Relaxed crystal structures

Ag2MnSiSe4 (Pmn21), relaxed in r2SCAN+rVV10:
{"group": "Pmn2_1", "cell": {"a": 7.882, "b": 7.256, "c": 6.802}, "sites": [["Ag", "4b", 0.2633, 0.1854, 0], ["Mn", "2a", 0, 0.6453, 0.0345], ["Si", "2a", 0, 0.3249, 0.524], ["Se", "2a", 0, 0.3326, 0.1891], ["Se", "2a", 0, 0.61, 0.6617], ["Se", "4b", 0.2364, 0.1645, 0.6206]]}

Ag2MnSiO4 (Pmn21), relaxed in r2SCAN+rVV10:
{"group": "Pmn2_1", "cell": {"a": 6.288, "b": 6.279, "c": 5.327}, "sites": [["Ag", "4b", 0.2531, 0.1225, 0.04], ["Mn", "2a", 0, 0.643, 0.0121], ["Si", "2a", 0, 0.3555, 0.5115], ["O", "2a", 0, 0.3657, 0.2054], ["O", "2a", 0, 0.5932, 0.6343], ["O", "4b", 0.2139, 0.2289, 0.6058]]}

Mn4(OH)9F7·H2O (P1), relaxed in r2SCAN+rVV10:
{"group": "P1", "cell": {"a": 7.079, "b": 9.641, "c": 6.154, "alpha": 91.93, "beta": 54.92, "gamma": 68.51}, "sites": [["Mn", "1a", 0.25, 0, 0], ["Mn", "1a", 0.7506, 0.0012, 0.0029], ["Mn", "1a", 0.8626, 0.3308, 0.9463], ["Mn", "1a", 0.6452, 0.6675, 0.0425], ["O", "1a", 0.0843, 0.9235, 0.9094], ["O", "1a", 0.4183, 0.0765, 0.09], ["O", "1a", 0.1664, 0.1826, 0.8919], ["O", "1a", 0.7641, 0.181, 0.8884], ["O", "1a", 0.3357, 0.8199, 0.1119], ["O", "1a", 0.7339, 0.8197, 0.112], ["O", "1a", 0.9363, 0.4955, -0.0262], ["O", "1a", 0.5998, 0.4953, -0.0329], ["O", "1a", 0.8385, 0.6456, 0.6768], ["O", "1a", 0.1823, 0.4615, 0.1776], ["F", "1a", 0.9606, 0.1031, 0.3508], ["F", "1a", 0.5889, 0.1044, 0.3505], ["F", "1a", 0.5407, 0.8992, 0.6462], ["F", "1a", 0.9148, 0.896, 0.6469], ["F", "1a", 0.0778, 0.2857, 0.5637], ["F", "1a", 0.4364, 0.7015, 0.4219], ["F", "1a", 0.6663, 0.361, 0.3038], ["H", "1a", 0.2828, 0.1482, 0.2884], ["H", "1a", 0.2188, 0.8356, 0.7284], ["H", "1a", 0.6587, 0.8459, 0.3102], ["H", "1a", 0.1879, 0.849, 0.311], ["H", "1a", 0.832, 0.1559, 0.6927], ["H", "1a", 0.3188, 0.158, 0.6968], ["H", "1a", 0.8578, 0.7393, 0.6438], ["H", "1a", 0.0508, 0.5132, 0.387], ["H", "1a", 0.255, 0.3492, 0.1456], ["H", "1a", 0.0036, 0.4964, 0.0798], ["H", "1a", 0.4257, 0.4961, 0.0717]]}

Mn4Fe(OH)10F9·2H2O (P1), relaxed in r2SCAN+rVV10:
{"group": "P1", "cell": {"a": 5.968, "b": 5.986, "c": 11.565, "alpha": 83.05, "beta": 83.68, "gamma": 71.69}, "sites": [["Mn", "1a", 0, 0, 0], ["Mn", "1a", 0.0883, 0.5856, 0.2487], ["Mn", "1a", 0.1895, 0.1786, 0.4961], ["Mn", "1a", 0.5897, 0.0858, 0.2477], ["Fe", "1a", 0.1308, 0.1096, 0.7478], ["O", "1a", 0.0097, 0.4022, 0.3833], ["O", "1a", 0.1656, 0.7748, 0.1149], ["O", "1a", 0.2365, 0.859, 0.8818], ["O", "1a", 0.3257, 0.3256, 0.1913], ["O", "1a", 0.3303, 0.3081, 0.7883], ["O", "1a", 0.3394, 0.9695, 0.6203], ["O", "1a", 0.4058, 0.0066, 0.3814], ["O", "1a", 0.7675, 0.1687, 0.1099], ["O", "1a", 0.8527, 0.8492, 0.3056], ["O", "1a", 0.8743, 0.2291, 0.8758], ["O", "1a", 0.8971, 0.9087, 0.717], ["O", "1a", 0.9822, 0.3252, 0.62], ["H", "1a", 0.2706, 0.2737, 0.1245], ["H", "1a", 0.2744, 0.3859, 0.8593], ["H", "1a", 0.302, 0.8205, 0.1342], ["H", "1a", 0.36, 0.8683, 0.3664], ["H", "1a", 0.3929, 0.8393, 0.9056], ["H", "1a", 0.4135, 0.4091, 0.7304], ["H", "1a", 0.4241, 0.7925, 0.6229], ["H", "1a", 0.7242, 0.2156, 0.8579], ["H", "1a", 0.8061, 0.4064, 0.6205], ["H", "1a", 0.8116, 0.3074, 0.1258], ["H", "1a", 0.8738, 0.3533, 0.3665], ["H", "1a", 0.9035, 0.8979, 0.3746], ["H", "1a", 0.9091, 0.8916, 0.6335], ["H", "1a", 0.9104, 0.756, 0.7589], ["F", "1a", 0.1839, 0.1851, 0.0188], ["F", "1a", 0.2921, 0.6569, 0.3261], ["F", "1a", 0.3663, 0.3544, 0.5074], ["F", "1a", 0.5191, 0.886, 0.1672], ["F", "1a", 0.5525, 0.5441, 0.6651], ["F", "1a", 0.6636, 0.2868, 0.3244], ["F", "1a", 0.8241, 0.8307, 0.9697], ["F", "1a", 0.8868, 0.5186, 0.1674], ["F", "1a", 1, 0.9891, 0.4844]]}

MnO2 (P-3m1), relaxed in r2SCAN+rVV10:
{"group": "P-3m1", "cell": {"a": 2.844, "c": 4.441}, "sites": [["Mn", "1a", 0, 0, 0], ["O", "2d", "1/3", "2/3", 0.2139]]}

Mn4(OH)9F7·H2O (P1), relaxed in r2SCAN+rVV10:
{"group": "P1", "cell": {"a": 6.101, "b": 6.165, "c": 8.92, "alpha": 89.21, "beta": 71.27, "gamma": 71.48}, "sites": [["Mn", "1a", 0, 0, 0], ["Mn", "1a", 0.0438, 0.3124, 0.6625], ["Mn", "1a", 0.0945, 0.6199, 0.3209], ["Mn", "1a", 0.5452, 0.8127, 0.6618], ["O", "1a", 0.186, 0.4455, 0.481], ["O", "1a", 0.1933, 0.1507, 0.0253], ["O", "1a", 0.2808, 0.7898, 0.842], ["O", "1a", 0.3148, 0.033, 0.5843], ["O", "1a", 0.342, 0.423, 0.1622], ["O", "1a", 0.7491, 0.2047, 0.1677], ["O", "1a", 0.7697, 0.5928, 0.7419], ["O", "1a", 0.8005, 0.8371, 0.4823], ["O", "1a", 0.8949, 0.4727, 0.2972], ["O", "1a", 0.8972, 0.1831, 0.8472], ["H", "1a", 0.2475, 0.6485, 0.8232], ["H", "1a", 0.27, 0.3187, 0.1259], ["H", "1a", 0.2993, 0.9569, 0.4927], ["H", "1a", 0.3019, 0.5068, 0.5056], ["H", "1a", 0.3411, 0.115, 0.9323], ["H", "1a", 0.5751, 0.2994, 0.1616], ["H", "1a", 0.7464, 0.5161, 0.3899], ["H", "1a", 0.7848, 0.1185, 0.8207], ["H", "1a", 0.7856, 0.6693, 0.833], ["H", "1a", 0.8213, 0.3124, 0.2036], ["H", "1a", 0.8335, 0.9782, 0.5013], ["F", "1a", 0.0431, 0.8145, 0.1626], ["F", "1a", 0.1989, 0.4138, 0.7685], ["F", "1a", 0.2773, 0.7873, 0.3552], ["F", "1a", 0.5123, 0.5861, 0.5579], ["F", "1a", 0.5764, 0.0394, 0.7668], ["F", "1a", 0.8098, 0.8375, 0.9704], ["F", "1a", 0.888, 0.2118, 0.5571]]}

MnO (Fm-3m), relaxed in r2SCAN+rVV10:
{"group": "Fm-3m", "cell": {"a": 4.399}, "sites": [["Mn", "4a", 0, 0, 0], ["O", "4b", 0.5, 0.5, 0.5]]}

Mn3PtO4(OH)8 (P-1), relaxed in r2SCAN+rVV10:
{"group": "P-1", "cell": {"a": 5.799, "b": 6.3, "c": 6.236, "alpha": 74.75, "beta": 120.23, "gamma": 89.98}, "sites": [["Pt", "1a", 0, 0, 0], ["Mn", "1d", 0.5, 0, 0], ["Mn", "2i", 0.2509, 0.5001, -0.0008], ["O", "2i", 0.2872, 0.1906, 0.0465], ["O", "2i", 0.768, 0.1868, 0.056], ["O", "2i", 0.1247, 0.4622, 0.2338], ["O", "2i", 0.6297, 0.4657, 0.2359], ["O", "2i", 0.2363, 0.8586, 0.3844], ["O", "2i", 0.6886, 0.8561, 0.3644], ["H", "2i", 0.2063, 0.3363, 0.4142], ["H", "2i", 0.7176, 0.332, 0.408], ["H", "2i", 0.7448, 0.973, 0.4536], ["H", "2i", 0.4157, 0.8458, 0.4019]]}

Mn3PdO8·4H2O (P-1), relaxed in r2SCAN+rVV10:
{"group": "P-1", "cell": {"a": 5.773, "b": 4.988, "c": 8.149, "alpha": 86.54, "beta": 88.29, "gamma": 90.11}, "sites": [["Pd", "1a", 0, 0, 0], ["Mn", "1d", 0.5, 0, 0], ["Mn", "2i", 0.2532, 0.4997, 0.0005], ["O", "2i", 0.2563, 0.161, 0.12], ["O", "2i", 0.7338, 0.1626, 0.1189], ["O", "2i", -0.0051, 0.6389, 0.1188], ["O", "2i", 0.4958, 0.6563, 0.1161], ["O", "2i", 0.2846, 0.2249, 0.5709], ["O", "2i", 0.7836, 0.2635, 0.5642], ["H", "2i", 0.4406, 0.2252, 0.6121], ["H", "2i", 0.2651, 0.0498, 0.524], ["H", "2i", 0.9338, 0.2614, 0.6143], ["H", "2i", 0.7647, 0.4482, 0.5176]]}

NiMn3O8·4H2O (P-1), relaxed in r2SCAN+rVV10:
{"group": "P-1", "cell": {"a": 5.643, "b": 4.874, "c": 8.586, "alpha": 105.07, "beta": 89.48, "gamma": 89.94}, "sites": [["Ni", "1a", 0, 0, 0], ["Mn", "1d", 0.5, 0, 0], ["Mn", "2i", 0.2484, 0.5001, 0.0008], ["O", "2i", 0.2455, 0.2165, 0.1153], ["O", "2i", 0.751, 0.218, 0.1151], ["O", "2i", 0.9978, 0.7234, 0.1146], ["O", "2i", 0.4988, 0.7189, 0.1155], ["O", "2i", 0.2788, 0.2551, 0.567], ["O", "2i", 0.7823, 0.3091, 0.5792], ["H", "2i", 0.4313, 0.2782, 0.6199], ["H", "2i", 0.2639, 0.0496, 0.5172], ["H", "2i", 0.9465, 0.3174, 0.6138], ["H", "2i", 0.7624, 0.4679, 0.5296]]}

Mn4O4(HF)2(H5O2)(OH)4F5 (P-1), relaxed in r2SCAN+rVV10:
{"group": "P-1", "cell": {"a": 5.708, "b": 6.137, "c": 8.231, "alpha": 98.11, "beta": 83.26, "gamma": 90.37}, "sites": [["Mn", "1g", 0, 0.5, 0.5], ["Mn", "1h", 0.5, 0.5, 0.5], ["Mn", "2i", 0.2492, -0.0007, 0.4992], ["F", "1a", 0, 0, 0], ["H", "1c", 0, 0.5, 0], ["O", "2i", 0.2425, 0.3069, 0.5294], ["O", "2i", 0.7462, 0.3073, 0.53], ["O", "2i", 0.0256, 0.9932, 0.3449], ["O", "2i", 0.5255, 0.9976, 0.3506], ["O", "2i", 0.8227, 0.3914, -0.006], ["F", "2i", 0.0346, 0.3868, 0.2828], ["F", "2i", 0.5368, 0.4184, 0.2804], ["F", "2i", 0.6361, 0.8121, 0.0585], ["H", "2i", 0.0348, 1.1336, 0.2951], ["H", "2i", 0.5503, 0.898, 0.243], ["H", "2i", 0.7819, 0.8902, 0.0296], ["H", "2i", 0.8704, 0.2381, -0.0064], ["H", "2i", 0.7138, 0.4288, 0.0956]]}
